Relaxed point defects in Sb8Se3S9 (P-1)

Each is one defect in a periodic cell, named by the atoms that it adds and removes. Nearby atoms may have rearranged, and its site needn't be the most stable one. Unless it was free, the lattice is the bulk crystal's, which may come from another functional.

One interstitial C atom (CS36Sb32Se12, charge +3, atomic moments summing to 0.5 μB), loosely relaxed in r2SCAN+rVV10:
81
Lattice="3.897 -0.0726 11.6005 7.7452 11.2952 0.0063 -7.7472 11.2939 0.0051" pbc="T T T"
Sb 2.89 7.607 0.242
Sb -4.695 7.542 0.277
Sb -0.944 7.59 0.294
Sb -0.805 18.97 0.3
S 3.065 12.95 0.448
S -4.746 12.655 0.521
Se 6.871 12.8 0.623
Se -0.909 12.725 0.727
S -2.813 6.317 1.433
S 1.03 6.372 1.384
S 1.056 17.663 1.377
Sb 4.996 11.053 1.667
S 4.765 6.466 1.764
Sb -6.616 10.893 1.754
Sb -3.027 10.875 1.75
Sb 0.735 10.992 1.89
S -4.816 9.076 2.348
Se -0.977 9.07 2.541
Se 6.88 9.188 2.466
S 3.242 8.846 2.553
C 4.276 7.556 3.028
Se 0.986 14.657 3.343
Se 0.912 3.337 3.368
S -2.979 14.655 3.406
S 4.793 14.745 3.417
Sb -0.968 16.431 4.03
Sb -1.03 5.242 4.124
Sb 2.903 16.548 4.102
Sb 2.812 5.021 4.15
S -4.892 11.859 4.421
S -0.957 11.889 4.404
S 6.712 11.913 4.407
S 2.856 11.917 4.457
S 4.743 7.3 4.668
S 0.893 6.88 5.249
S 0.877 18.207 5.176
S -2.967 6.997 5.289
Sb -2.926 13.208 5.447
Sb 4.787 13.323 5.477
Sb 0.897 1.712 5.557
Sb 0.912 13.15 5.554
Sb 2.866 9.458 6.005
Sb 6.704 9.298 6.113
Sb 2.87 20.612 6.12
Sb -0.997 9.219 6.194
S -1.12 15.495 6.269
S 2.867 15.499 6.331
S 6.679 15.475 6.352
S 2.867 4.138 6.47
S -2.937 10.524 7.213
S 4.78 10.548 7.214
S 8.648 10.591 7.227
S 0.932 10.554 7.277
Sb 0.73 5.972 7.527
Sb 4.667 17.203 7.508
Sb 0.701 17.295 7.464
Sb 4.466 5.66 7.919
S 6.608 7.68 8.052
S -1.058 7.71 8.204
Se 2.818 7.734 8.164
Se 2.745 19.07 8.273
Se -2.693 13.467 9.127
Se 4.87 13.493 9.129
S 8.824 13.458 9.159
S 1.132 13.374 9.264
Sb 10.749 11.646 9.815
Sb 6.961 11.713 9.836
Sb -0.783 11.552 9.872
Sb 3.03 11.622 9.869
S 3.191 5.008 10.1
S 6.797 16.22 10.205
S -0.767 16.301 10.271
S 2.872 16.286 10.286
Se -2.84 9.757 10.934
S 8.825 9.966 11.022
S 1.066 9.827 11.088
Se 5.061 9.815 11.148
Sb 5 3.742 11.293
Sb 1.046 14.839 11.27
Sb 8.608 14.765 11.275
Sb 4.855 15.07 11.321

One interstitial F atom (FS36Sb32Se12, charge -1), loosely relaxed in r2SCAN+rVV10:
81
Lattice="3.897 -0.0726 11.6005 7.7452 11.2952 0.0063 -7.7472 11.2939 0.0051" pbc="T T T"
Sb -1.073 7.543 0.304
Sb -4.785 7.599 0.34
Sb 2.962 7.861 0.254
Sb -0.862 18.834 0.276
S -4.836 12.641 0.542
S 2.926 12.642 0.558
Se 6.748 12.699 0.647
Se -0.905 12.736 0.658
F 2.922 4.297 1.349
S 0.874 6.344 1.34
S -2.761 17.596 1.391
S 1.063 17.598 1.423
S -2.948 6.265 1.49
Sb -6.7 10.892 1.696
Sb 0.972 10.872 1.746
Sb 4.837 10.868 1.729
Sb -2.975 10.969 1.667
S 2.906 9.037 2.41
S -4.819 9.12 2.352
Se 6.81 9.043 2.482
Se -1.002 9.07 2.489
Se 0.932 3.341 3.39
Se 1.011 14.662 3.371
S -2.885 14.681 3.476
S 4.828 14.741 3.456
Sb 2.941 5.063 3.967
Sb -0.973 5.265 4.139
Sb -0.96 16.514 4.132
Sb 2.938 16.478 4.109
S -4.851 11.912 4.447
S -0.962 11.935 4.433
S 2.918 11.884 4.402
S 6.759 11.926 4.399
S 0.938 6.949 5.227
S 4.871 6.983 5.249
S 0.94 18.214 5.248
S -2.892 7.004 5.277
Sb -2.883 13.22 5.55
Sb 4.841 13.221 5.462
Sb 0.937 1.78 5.578
Sb 0.975 13.091 5.557
Sb -0.972 9.179 6.122
Sb 6.747 9.195 6.138
Sb 2.916 9.326 6.072
Sb 2.894 20.663 6.066
S 2.917 4.212 6.314
S -0.98 15.443 6.351
S 2.917 15.531 6.39
S 6.733 15.49 6.363
S -2.913 10.516 7.189
S 0.973 10.542 7.181
S 4.842 10.515 7.207
S 8.69 10.566 7.197
Sb 4.801 5.909 7.452
Sb 0.92 5.952 7.483
Sb 4.816 17.237 7.513
Sb 0.935 17.263 7.523
S -0.956 7.72 8.163
S 6.774 7.712 8.162
Se 2.875 7.769 8.231
Se 2.854 19.097 8.244
Se -2.84 13.512 9.148
Se 4.916 13.477 9.101
S 8.756 13.462 9.226
S 1.01 13.453 9.26
Sb 3.017 0.479 9.783
Sb -0.855 11.722 9.826
Sb 2.798 11.78 9.81
Sb 6.872 11.668 9.89
S -0.919 16.227 10.098
S 6.841 16.266 10.131
S 2.894 4.958 10.187
S 2.968 16.247 10.189
Se -2.859 9.773 10.919
Se 4.905 9.679 10.982
S 1.018 9.886 11.032
S 8.71 9.698 11.115
Sb 8.747 14.99 11.261
Sb 4.889 15.061 11.264
Sb 4.969 4.023 11.547
Sb 0.873 15.291 11.595

One interstitial F atom (FS36Sb32Se12, charge +1), relaxed in r2SCAN+rVV10:
81
Lattice="3.897 -0.0726 11.6005 7.7452 11.2952 0.0063 -7.7472 11.2939 0.0051" pbc="T T T"
Sb -4.769 7.561 0.34
Sb -0.949 18.784 0.331
Sb -0.953 7.512 0.365
Sb 2.954 7.568 0.358
S -4.783 12.686 0.519
S 2.919 12.725 0.461
Se 6.816 12.767 0.603
Se -0.922 12.766 0.661
S 1.015 6.289 1.423
S 1.015 17.595 1.411
S -2.889 6.263 1.486
Sb 4.838 10.852 1.514
S -2.864 17.558 1.494
Sb -6.692 10.816 1.713
Sb -2.914 10.921 1.677
Sb 1.054 10.832 1.773
S -4.811 9.084 2.37
S 2.957 9.079 2.384
Se -0.94 9.085 2.534
Se 6.787 9.096 2.47
Se 0.932 3.384 3.307
Se 1.056 14.713 3.291
S -2.915 14.79 3.483
S 4.772 14.839 3.527
Sb 2.871 5.218 4.12
Sb -0.969 5.294 4.12
Sb -1.061 16.556 4.067
Sb 2.92 16.647 4.102
S 5.215 11.53 4.275
F 7.807 11.763 4.265
S -4.7 11.937 4.352
S -0.971 12.051 4.5
S 3.182 11.8 4.556
S 0.947 6.912 5.26
S 4.881 6.862 5.296
S -2.891 7.043 5.277
S 0.903 18.335 5.303
Sb 1.085 1.734 5.397
Sb -2.913 13.252 5.523
Sb 0.744 13.565 5.593
Sb 4.73 13.635 5.706
Sb 2.887 20.617 6.04
Sb -0.946 9.327 6.143
Sb 2.92 9.49 6.118
Sb 6.676 9.242 6.203
S -0.882 15.379 6.3
S 2.852 4.205 6.39
S 6.704 15.517 6.36
S 2.878 15.629 6.369
S 8.668 10.588 7.126
S -2.911 10.553 7.185
S 0.982 10.57 7.269
Sb 0.913 5.952 7.544
S 4.801 10.448 7.451
Sb 4.703 5.959 7.593
Sb 0.927 17.417 7.594
Sb 4.869 17.361 7.556
S 6.736 7.744 8.22
S -0.956 7.765 8.16
Se 2.853 7.746 8.301
Se 2.88 19.186 8.289
Se -2.808 13.454 9.087
Se 4.881 13.482 9.077
S 1.039 13.437 9.216
S 8.773 13.41 9.179
Sb 6.902 11.601 9.839
Sb 10.696 11.627 9.817
Sb -0.849 11.624 9.873
Sb 2.94 11.677 9.859
S 6.846 4.957 10.148
S 6.835 16.24 10.14
S 2.955 4.896 10.216
S 2.928 16.242 10.194
S 8.749 9.788 10.82
Se -2.842 9.746 10.903
S 1.038 9.834 11.044
Se 4.906 9.755 10.984
Sb 8.724 14.853 11.24
Sb 4.908 14.992 11.248
Sb 4.918 3.673 11.269
Sb 0.992 14.94 11.26

One interstitial F atom (FS36Sb32Se12, charge +3), loosely relaxed in r2SCAN+rVV10:
81
Lattice="3.897 -0.0726 11.6005 7.7452 11.2952 0.0063 -7.7472 11.2939 0.0051" pbc="T T T"
Sb 2.978 7.507 0.266
Sb -4.767 7.607 0.337
Sb -0.932 18.727 0.281
Sb -0.948 7.544 0.364
S -4.795 12.716 0.547
S 3.09 12.466 0.674
Se 6.696 12.621 0.738
Se -0.888 12.765 0.664
S -2.894 6.253 1.45
S 1.034 6.324 1.432
S 1.033 17.604 1.431
Sb 4.854 10.709 1.478
S -2.854 17.547 1.452
Sb -6.668 10.829 1.747
Sb -2.895 10.903 1.726
Sb 1.035 10.821 1.763
S 3.027 9.102 2.311
S -4.788 9.076 2.394
Se 6.787 9.08 2.463
Se -0.968 9.05 2.555
Se 0.96 3.399 3.334
Se 1.025 14.719 3.304
S 4.801 14.863 3.419
S -2.93 14.784 3.487
S 4.889 11.404 3.92
Sb 2.881 5.221 4.1
Sb -0.958 5.327 4.092
Sb -1.051 16.532 4.067
Sb 2.924 16.668 4.072
S 2.983 11.847 4.437
S -4.745 11.916 4.371
F 7.649 11.858 4.359
S -1 12.038 4.51
S 0.926 6.957 5.234
S 4.903 6.899 5.296
S -2.898 7.034 5.255
S 0.966 18.268 5.299
Sb 1.051 1.742 5.442
Sb -2.94 13.244 5.528
Sb 0.712 13.563 5.607
Sb 4.723 13.787 5.611
Sb -0.948 9.405 6.134
Sb 2.91 9.458 6.073
Sb 2.909 20.682 6.06
Sb 6.74 9.203 6.169
S -0.901 15.388 6.317
S 2.946 15.53 6.325
S 6.686 15.503 6.323
S 2.863 4.267 6.403
S 8.686 10.604 7.148
S 4.863 10.549 7.233
S -2.917 10.593 7.229
S 1.002 10.575 7.274
Sb 4.668 5.921 7.541
Sb 0.907 6.056 7.529
Sb 4.889 17.408 7.551
Sb 0.908 17.474 7.623
S -0.973 7.814 8.158
S 6.768 7.781 8.228
Se 2.881 7.798 8.277
Se 2.895 19.193 8.306
Se -2.864 13.442 9.17
S 1.058 13.435 9.237
Se 4.993 13.425 9.17
S 8.767 13.405 9.256
Sb 10.694 11.658 9.84
Sb -0.837 11.594 9.918
Sb 6.936 11.568 9.88
Sb 2.954 11.654 9.866
S 6.856 16.285 10.11
S 2.938 4.936 10.196
S 6.817 4.902 10.208
S 2.993 16.19 10.234
S 8.788 9.638 10.869
Se -2.819 9.764 10.935
Se 4.888 9.729 10.968
S 1.039 9.852 11.066
Sb 4.9 3.718 11.32
Sb 1.008 14.836 11.321
Sb 8.732 15.009 11.251
Sb 4.953 15.058 11.296

One interstitial F atom (FS36Sb32Se12, atomic moments summing to 0.7 μB), loosely relaxed in r2SCAN+rVV10:
81
Lattice="3.897 -0.0726 11.6005 7.7452 11.2952 0.0063 -7.7472 11.2939 0.0051" pbc="T T T"
Sb -3.029 15.42 0.05
Sb 2.954 7.896 0.221
Sb -1.087 7.503 0.28
Sb -4.775 7.558 0.337
Sb -0.823 18.817 0.269
S 2.92 12.621 0.549
S -4.837 12.735 0.623
Se -0.914 12.731 0.648
Se 6.759 12.699 0.635
S 0.863 6.356 1.336
F 2.93 4.37 1.367
S -2.735 17.62 1.391
S 1.074 17.582 1.427
S -2.944 6.235 1.494
Sb -6.696 10.878 1.711
Sb 0.972 10.879 1.734
Sb 4.839 10.886 1.708
Sb -2.965 10.954 1.685
S -4.809 9.112 2.341
S 2.911 9.037 2.388
Se -1.029 9.065 2.453
Se 6.83 9.05 2.459
Se 0.935 3.36 3.386
Se 0.999 14.661 3.35
S -2.893 14.711 3.482
S 4.826 14.738 3.454
Sb 2.935 5.089 4.019
Sb -0.98 5.263 4.139
Sb -0.96 16.528 4.14
Sb 2.929 16.469 4.113
S -4.846 11.91 4.429
S -0.965 11.924 4.411
S 2.913 11.875 4.398
S 6.763 11.913 4.394
S 0.934 6.941 5.23
S 0.944 18.218 5.248
S -2.903 6.999 5.276
S 4.874 6.979 5.254
Sb 0.972 13.096 5.53
Sb -2.882 13.212 5.524
Sb 4.841 13.216 5.454
Sb 0.942 1.777 5.56
Sb -0.979 9.176 6.125
Sb 6.743 9.203 6.148
Sb 2.901 9.317 6.091
Sb 2.895 20.641 6.076
S 2.92 4.204 6.339
S -0.979 15.452 6.353
S 2.914 15.524 6.392
S 6.729 15.492 6.364
S -2.906 10.509 7.187
S 0.953 10.537 7.195
S 4.831 10.516 7.212
S 8.691 10.568 7.198
Sb 0.917 5.949 7.485
Sb 4.808 5.914 7.461
Sb 4.82 17.234 7.511
Sb 0.936 17.261 7.517
S -0.96 7.71 8.161
S 6.774 7.71 8.167
Se 2.876 7.76 8.247
Se 2.852 19.094 8.253
Se -2.817 13.485 9.132
Se 4.897 13.474 9.079
S 8.761 13.44 9.221
S 0.983 13.403 9.251
Sb 2.991 0.47 9.775
Sb 2.817 11.772 9.808
Sb 6.868 11.648 9.873
Sb -0.86 11.797 9.964
S -0.911 16.212 10.109
S 6.841 16.25 10.126
S 2.909 4.915 10.176
S 2.96 16.241 10.193
Se -2.79 9.798 10.881
Se 4.893 9.667 10.97
S 0.963 9.942 10.989
S 8.71 9.709 11.088
Sb 4.886 15.048 11.262
Sb 8.746 14.977 11.269
Sb 4.995 4.049 11.595

One interstitial F atom (FS36Sb32Se12, charge +2, atomic moments summing to 0.7 μB), loosely relaxed in r2SCAN+rVV10:
81
Lattice="3.897 -0.0726 11.6005 7.7452 11.2952 0.0063 -7.7472 11.2939 0.0051" pbc="T T T"
Sb -4.753 7.586 0.336
Sb 2.976 7.551 0.314
Sb -0.928 18.77 0.317
Sb -0.939 7.535 0.378
S -4.777 12.701 0.536
S 3.008 12.599 0.567
Se 6.798 12.729 0.653
Se -0.897 12.768 0.658
S 1.045 6.318 1.436
S 1.035 17.599 1.416
S -2.882 6.264 1.473
Sb 4.866 10.782 1.476
S -2.854 17.559 1.474
Sb -6.663 10.829 1.73
Sb -2.891 10.918 1.703
Sb 1.059 10.859 1.752
S 3.014 9.125 2.345
S -4.789 9.084 2.379
Se -0.931 9.079 2.544
Se 6.809 9.088 2.475
Se 0.933 3.384 3.316
Se 1.027 14.715 3.3
S -2.933 14.782 3.479
S 4.777 14.845 3.471
Sb 2.867 5.209 4.109
Sb -0.974 5.31 4.108
S 4.982 11.451 4.104
Sb -1.068 16.545 4.063
Sb 2.912 16.653 4.091
F 7.69 11.796 4.317
S -4.744 11.92 4.364
S -0.999 12.041 4.507
S 3.029 11.841 4.554
S 0.934 6.938 5.246
S 4.877 6.879 5.292
S -2.9 7.03 5.267
S 0.923 18.296 5.304
Sb 1.04 1.73 5.411
Sb -2.944 13.244 5.52
Sb 0.705 13.566 5.603
Sb 4.699 13.68 5.643
Sb -0.953 9.354 6.146
Sb 2.909 9.455 6.126
Sb 2.899 20.642 6.058
Sb 6.717 9.215 6.186
S -0.912 15.388 6.306
S 6.694 15.516 6.343
S 2.908 15.565 6.345
S 2.846 4.229 6.396
S 8.676 10.585 7.144
S -2.92 10.567 7.214
S 4.841 10.505 7.344
S 0.979 10.563 7.287
Sb 0.889 5.99 7.527
Sb 4.671 5.931 7.562
Sb 0.911 17.43 7.609
Sb 4.875 17.365 7.552
S -0.975 7.777 8.16
S 6.748 7.751 8.212
Se 2.86 7.766 8.297
Se 2.882 19.175 8.299
Se -2.811 13.457 9.12
Se 4.947 13.458 9.123
S 1.056 13.446 9.222
S 8.778 13.412 9.207
Sb 10.714 11.657 9.823
Sb -0.821 11.61 9.898
Sb 6.931 11.574 9.865
Sb 2.956 11.678 9.854
S 6.855 16.26 10.127
S 2.957 4.914 10.212
S 6.848 4.946 10.173
S 2.967 16.224 10.215
S 8.786 9.709 10.817
Se -2.822 9.761 10.92
Se 4.901 9.749 10.968
S 1.05 9.842 11.06
Sb 8.746 14.917 11.241
Sb 4.923 3.694 11.288
Sb 1.006 14.908 11.283
Sb 4.932 15.035 11.27

One interstitial Li atom (LiS36Sb32Se12, charge +1), relaxed in r2SCAN+rVV10:
81
Lattice="3.897 -0.0726 11.6005 7.7452 11.2952 0.0063 -7.7472 11.2939 0.0051" pbc="T T T"
Sb -4.816 7.537 0.322
Sb -0.976 7.45 0.317
Sb 2.934 7.565 0.341
Sb -1.001 18.773 0.34
S -4.897 12.687 0.463
S 2.895 12.647 0.567
Se -0.985 12.734 0.657
Se 6.79 12.746 0.657
S 0.99 6.289 1.415
S 0.976 17.573 1.409
S -2.909 6.234 1.461
S -2.926 17.541 1.474
Sb -6.773 10.758 1.744
Sb -2.929 10.763 1.715
Sb 1.011 10.852 1.743
Sb 4.771 10.894 1.72
S -4.839 9.023 2.383
S 2.901 9.081 2.377
Se -0.995 9.028 2.5
Se 6.75 9.031 2.514
Li -4.638 13.502 2.651
Se 0.999 3.452 3.374
Se 0.997 14.725 3.365
S -2.889 14.808 3.514
S 4.855 14.787 3.466
Sb 2.957 16.501 4.101
Sb 2.945 5.332 4.172
Sb -1.028 5.356 4.159
Sb -0.88 16.656 4.16
S 2.928 11.929 4.411
S -0.964 11.967 4.423
S 6.787 11.965 4.421
S -4.807 11.945 4.459
S -2.872 6.996 5.286
S 0.965 6.99 5.279
S 4.867 7.049 5.308
S 0.974 18.26 5.269
Sb 0.949 1.899 5.536
Sb 0.987 13.154 5.522
Sb -2.839 13.285 5.53
Sb 4.857 13.261 5.479
Sb 2.919 9.372 6.118
Sb -0.967 9.273 6.169
Sb 6.786 9.284 6.172
Sb 2.917 20.646 6.16
S -0.972 15.526 6.35
S 2.921 4.288 6.403
S 2.92 15.546 6.38
S 6.782 15.513 6.351
S -2.896 10.568 7.236
S 0.956 10.595 7.234
S 4.856 10.566 7.23
S 8.733 10.603 7.233
Sb 0.948 5.988 7.548
Sb 4.856 5.993 7.542
Sb 4.861 17.231 7.533
Sb 0.935 17.257 7.542
S -0.97 7.744 8.178
S 6.809 7.755 8.182
Se 2.885 7.821 8.289
Se 2.894 19.08 8.285
Se -2.879 13.435 9.081
Se 4.895 13.435 9.106
S 0.999 13.402 9.215
S 8.732 13.404 9.254
Sb -0.876 11.582 9.838
Sb 6.859 11.583 9.908
Sb 10.627 11.649 9.863
Sb 2.917 11.654 9.859
S 6.816 4.937 10.125
S 2.894 4.903 10.2
S 2.916 16.198 10.196
S 6.801 16.221 10.154
Se -2.88 9.711 10.943
Se 4.855 9.731 10.963
S 0.982 9.813 11.034
S 8.741 9.827 11.071
Sb 4.886 3.661 11.24
Sb 0.961 14.922 11.238
Sb 8.704 14.923 11.287
Sb 4.872 14.965 11.281

One interstitial Li atom (LiS36Sb32Se12, charge -1), relaxed in r2SCAN+rVV10:
81
Lattice="3.897 -0.0726 11.6005 7.7452 11.2952 0.0063 -7.7472 11.2939 0.0051" pbc="T T T"
Sb -0.996 7.44 0.22
Sb 2.945 7.43 0.298
Sb -4.796 7.676 0.263
S -4.82 13.191 0.292
Sb -0.966 18.798 0.257
S 2.869 12.616 0.63
Se -1.095 12.712 0.701
Se 6.919 12.781 0.672
S -2.867 6.246 1.418
S 0.899 17.588 1.395
S 1.039 6.344 1.466
S 4.787 6.308 1.538
Sb -2.935 10.558 1.742
Sb 1.007 10.923 1.742
Sb 0.925 21.949 1.738
Sb 4.713 10.957 1.758
S 2.912 9.171 2.281
S -4.873 8.88 2.456
Se -0.965 8.984 2.538
Se 6.742 9.029 2.543
Li -4.691 13.441 2.591
Se 0.987 3.487 3.381
Se 1.077 14.643 3.386
S 4.867 14.714 3.471
S -2.944 14.776 3.521
Sb 2.94 16.34 4.031
Sb 3.038 5.347 4.145
Sb -0.743 16.515 4.077
Sb -0.982 5.326 4.191
S 3.183 11.742 4.311
S -4.924 11.907 4.407
S -1.093 11.974 4.426
S 6.868 11.96 4.428
S 0.971 18.195 5.235
S 0.92 7.039 5.26
S 4.924 6.998 5.259
S -2.833 7.108 5.349
Sb -2.995 13.132 5.509
Sb 4.855 13.117 5.462
Sb 0.918 1.964 5.557
Sb 3.087 9.478 5.848
Sb -1.074 8.99 6.11
Sb 6.835 9.25 6.192
Sb 0.488 12.8 6.187
Sb 2.841 20.592 6.161
S -0.96 15.497 6.333
S 2.901 4.354 6.401
S 6.783 15.511 6.374
S 2.98 15.592 6.41
S -2.975 10.531 7.147
S 1.133 10.502 7.103
S 4.919 10.545 7.22
S 8.717 10.599 7.285
Sb 4.837 6.019 7.524
Sb 0.912 17.135 7.482
Sb 1.007 6.051 7.563
Sb 4.777 17.213 7.577
S 6.815 7.721 8.171
S -0.939 7.796 8.25
Se 2.929 7.872 8.198
Se 2.843 19.055 8.283
Sb -0.847 12.156 8.827
Se -2.96 13.751 8.903
S 1.127 13.722 9.105
Se 4.86 13.449 9.179
S 8.738 13.387 9.332
Sb 6.862 11.632 9.913
Sb 10.579 11.627 9.928
Sb 2.974 11.687 9.901
S 6.797 16.206 10.143
S 2.74 5.002 10.158
S 6.848 5.011 10.243
S 3.088 16.368 10.166
Se -2.812 9.64 10.949
Se 4.804 9.807 10.947
S 8.8 9.96 11.006
S 0.925 9.546 11.116
Sb 4.994 3.534 11.311
Sb 8.714 15.091 11.35
Sb 0.882 14.868 11.363
Sb 4.854 15.176 11.389

One interstitial Li atom (LiS36Sb32Se12, atomic moments summing to 0.5 μB), loosely relaxed in r2SCAN+rVV10:
81
Lattice="3.897 -0.0726 11.6005 7.7452 11.2952 0.0063 -7.7472 11.2939 0.0051" pbc="T T T"
Sb -0.996 7.45 0.239
Sb 2.94 7.542 0.315
Sb -4.816 7.589 0.293
S -4.851 13.003 0.348
Sb -0.986 18.714 0.253
S 2.881 12.616 0.584
Se -1.002 12.727 0.643
Se 6.808 12.761 0.655
S -2.915 6.256 1.425
S 0.987 6.333 1.403
S 0.965 17.575 1.388
S -2.913 17.582 1.486
Sb -2.91 10.729 1.709
Sb 1.035 10.862 1.733
Sb 4.769 10.916 1.713
Sb 0.958 22.026 1.758
S -4.856 8.988 2.388
S 2.919 9.104 2.355
Se -1.016 9.029 2.478
Se 6.777 9.046 2.472
Li -4.659 13.403 2.654
Se 1.005 3.427 3.377
Se 1.001 14.697 3.371
S -2.899 14.768 3.504
S 4.844 14.775 3.455
Sb 2.944 5.291 4.136
Sb 2.951 16.49 4.096
Sb -0.883 16.612 4.14
Sb -1.017 5.352 4.158
S 2.932 11.912 4.413
S -0.967 11.959 4.422
S 6.795 11.973 4.436
S -4.826 11.917 4.506
S 0.967 6.97 5.244
S -2.869 6.995 5.27
S 4.874 7.027 5.291
S 0.97 18.248 5.26
Sb 4.861 13.271 5.475
Sb 0.941 1.905 5.58
Sb 0.97 13.12 5.563
Sb -2.837 13.264 5.555
Sb 2.952 9.383 6.03
Sb 2.892 20.643 6.113
Sb -0.966 9.303 6.162
Sb 6.782 9.272 6.16
S -0.968 15.497 6.341
S 6.774 15.493 6.335
S 2.929 4.271 6.387
S 2.923 15.545 6.379
S 4.856 10.547 7.217
S -2.905 10.559 7.224
S 0.964 10.6 7.209
S 8.725 10.586 7.234
Sb 0.974 6.008 7.538
Sb 4.859 5.974 7.525
Sb 0.945 17.249 7.534
Sb 4.859 17.247 7.532
S 6.807 7.741 8.171
S -0.957 7.75 8.163
Se 2.896 7.824 8.238
Se 2.891 19.08 8.268
Se -2.901 13.497 9.037
Se 4.885 13.438 9.12
S 1.023 13.468 9.159
S 8.717 13.412 9.265
Sb -0.904 11.721 9.68
Sb 2.907 11.674 9.835
Sb 6.86 11.582 9.908
Sb 10.608 11.664 9.865
S 6.803 16.234 10.12
S 2.842 4.944 10.191
S 6.812 4.944 10.18
S 2.981 16.264 10.195
Se -2.844 9.763 10.928
Se 4.841 9.742 10.951
S 0.942 9.792 11.037
S 8.763 9.868 11.046
Sb 4.927 3.628 11.308
Sb 0.911 14.863 11.299
Sb 4.876 15.042 11.28
Sb 8.705 14.99 11.285

One interstitial N atom (NS36Sb32Se12, charge -3), relaxed in r2SCAN+rVV10:
81
Lattice="3.897 -0.0726 11.6005 7.7452 11.2952 0.0063 -7.7472 11.2939 0.0051" pbc="T T T"
Sb -0.994 18.537 0.051
Sb -4.804 7.556 0.248
Sb -0.987 7.548 0.304
Sb 2.929 7.527 0.279
S -4.753 12.844 0.439
S 2.888 12.642 0.537
Se 6.753 12.805 0.631
Se -0.957 12.754 0.657
S 0.989 6.333 1.413
S -2.893 17.577 1.431
S 0.96 17.628 1.371
S -2.931 6.329 1.452
Sb -2.887 10.918 1.613
Sb 1.033 10.825 1.714
Sb 4.793 10.907 1.685
S 2.928 9.079 2.33
Sb 1.015 21.948 2.285
S -4.834 9.003 2.422
Se 6.717 9.017 2.46
Se -0.987 9.08 2.498
Se 0.992 3.203 3.223
Se 1.006 14.823 3.291
S -2.79 14.806 3.526
S 4.73 14.832 3.516
Sb -0.94 5.125 4.14
Sb -1.057 16.62 4.103
Sb 3.019 16.652 4.108
Sb 2.905 5.141 4.164
S 2.827 11.993 4.342
S -4.348 11.99 4.386
S -0.848 12.005 4.361
S 6.325 12.039 4.417
N 8.74 10.594 4.482
S 0.981 6.846 5.203
S 4.764 6.936 5.208
S -2.798 6.968 5.197
Sb 0.988 1.408 5.251
S 0.942 18.671 5.281
Sb 0.986 13.315 5.425
Sb 7.064 9.672 5.507
Sb -2.627 13.251 5.631
Sb 2.666 21 5.63
Sb 4.583 13.273 5.653
Sb -0.96 9.37 6.224
Sb 2.881 9.483 6.177
S -0.866 15.677 6.345
S 2.86 4.106 6.372
S 6.803 15.396 6.358
S 2.807 15.747 6.359
S -2.692 10.75 7.246
S 8.696 10.514 7.332
S 0.951 10.655 7.273
S 4.559 10.84 7.281
Sb 0.967 5.808 7.425
Sb 4.945 6.095 7.537
Sb 4.777 17.376 7.514
Sb 0.906 17.686 7.584
S -0.932 7.722 8.12
Se 2.866 7.793 8.247
S 6.653 7.858 8.171
Se 2.99 19.264 8.259
Se -2.886 13.443 9.14
S 1.095 13.507 9.124
Se 4.911 13.523 9.15
S 8.693 13.428 9.222
Sb -1.022 11.529 9.843
Sb 2.95 11.737 9.753
Sb 10.712 11.538 9.912
Sb 6.911 11.626 9.86
S 2.885 4.887 10.232
S 6.778 4.89 10.198
S 3.03 16.278 10.207
S 6.821 16.312 10.18
Se 4.858 9.731 10.927
Se -2.846 9.847 10.951
S 0.972 9.765 11.024
S 8.748 9.864 11.01
Sb 4.857 3.657 11.321
Sb 0.843 14.673 11.274
Sb 8.756 14.822 11.296
Sb 4.94 15.094 11.321

One interstitial N atom (NS36Sb32Se12, charge -1), relaxed in r2SCAN+rVV10:
81
Lattice="3.897 -0.0726 11.6005 7.7452 11.2952 0.0063 -7.7472 11.2939 0.0051" pbc="T T T"
Sb -0.829 18.522 0.194
Sb 2.951 7.579 0.33
Sb -0.918 7.552 0.416
Sb -4.645 7.666 0.397
S -4.917 12.585 0.562
S 2.967 12.628 0.651
Se 6.793 12.671 0.682
Se -0.94 12.872 0.709
S -2.94 17.427 1.343
S 1.005 6.29 1.435
S -2.814 6.282 1.54
S 1.224 17.686 1.554
Sb 4.812 10.8 1.735
Sb -2.955 11.037 1.727
Sb 1.029 10.9 1.765
Sb 0.94 21.995 1.819
S 2.908 9.036 2.385
S -4.755 9.13 2.43
Se 6.747 8.923 2.5
Se -0.976 9.126 2.533
Se 0.961 3.408 3.36
Se 0.979 14.718 3.416
S -2.937 14.766 3.45
S 4.831 14.767 3.481
Sb -1.005 5.249 4.13
Sb 2.909 5.24 4.093
Sb 2.904 16.537 4.128
Sb -1.002 16.579 4.113
S -4.853 11.938 4.435
S 2.902 11.938 4.427
S -0.979 11.978 4.433
S 6.753 11.961 4.437
S 0.954 6.986 5.25
S 0.925 18.297 5.2
S -2.898 7.016 5.318
S 4.84 7.029 5.252
Sb 0.956 1.858 5.537
Sb -2.911 13.312 5.491
Sb 4.836 13.273 5.515
Sb 0.953 13.113 5.578
Sb -0.995 9.226 6.149
Sb 6.738 9.317 6.13
Sb 2.903 9.385 6.107
Sb 2.887 20.679 6.103
S -1.034 15.513 6.326
S 2.904 4.249 6.354
S 6.737 15.507 6.377
S 2.906 15.574 6.397
S -2.916 10.53 7.222
S 0.949 10.59 7.2
S 4.823 10.592 7.245
S 8.686 10.601 7.218
Sb 0.934 6.03 7.524
Sb 4.838 5.975 7.479
Sb 4.817 17.209 7.523
Sb 0.897 17.358 7.504
S -0.964 7.749 8.18
S 6.741 7.782 8.157
Se 2.874 7.837 8.284
Se 2.838 19.099 8.273
Se -2.891 13.363 9.131
S 0.86 13.354 9.233
S 8.77 13.409 9.29
Se 4.904 13.657 9.286
S 2.482 16.014 9.816
Sb -0.886 11.488 9.929
Sb 10.625 11.586 9.895
Sb 2.94 11.874 9.879
Sb 6.842 11.667 9.969
S 6.653 4.918 10.085
S 2.918 4.919 10.182
S 6.994 16.327 10.184
N 3.611 16.578 10.904
Se -2.882 9.64 10.996
Se 4.846 9.807 10.984
S 8.701 9.805 11.053
S 1.053 9.905 11.106
Sb 4.813 3.655 11.245
Sb 0.744 14.944 11.256
Sb 8.779 14.951 11.297
Sb 5.119 15.302 11.562
